Relaxed crystal structures

Cu3AsS4 (I-42m), relaxed in HSE06:
{"group": "I-42m", "cell": {"a": 5.311, "c": 10.474}, "sites": [["Cu", "2a", 0, 0, 0], ["Cu", "4d", 0, 0.5, 0.25], ["As", "2b", 0, 0, 0.5], ["S", "8i", 0.2603, 0.2603, 0.1232]]}

Ag3AsS4 (I-42m), relaxed in HSE06:
{"group": "I-42m", "cell": {"a": 5.759, "c": 11.148}, "sites": [["Ag", "2a", 0, 0, 0], ["Ag", "4d", 0, 0.5, 0.25], ["As", "2b", 0, 0, 0.5], ["S", "8i", 0.2809, 0.2809, 0.1137]]}

Ag3PS4 (I-42m), relaxed in HSE06:
{"group": "I-42m", "cell": {"a": 5.697, "c": 10.883}, "sites": [["Ag", "2a", 0, 0, 0], ["Ag", "4d", 0, 0.5, 0.25], ["P", "2b", 0, 0, 0.5], ["S", "8i", 0.2914, 0.2914, 0.1089]]}

Ag3PS4 (Cm), no spin, relaxed in HSE06:
{"group": "Cm", "cell": {"a": 8.457, "b": 7.834, "c": 6.748, "beta": 128.11}, "sites": [["Ag", "2a", 0, 0, 0], ["Ag", "4b", 0.068, 0.2275, 0.4555], ["P", "2a", 0.5504, 0, 0.9639], ["S", "2a", 0.2515, 0, 0.7913], ["S", "2a", 0.6175, 0, 0.7185], ["S", "4b", 0.1818, 0.2865, 0.1922]]}

Ag3SbS4 (I-42m), relaxed in HSE06:
{"group": "I-42m", "cell": {"a": 5.849, "c": 11.521}, "sites": [["Ag", "2a", 0, 0, 0], ["Ag", "4d", 0, 0.5, 0.25], ["Sb", "2b", 0, 0, 0.5], ["S", "8i", 0.2677, 0.2677, 0.1191]]}
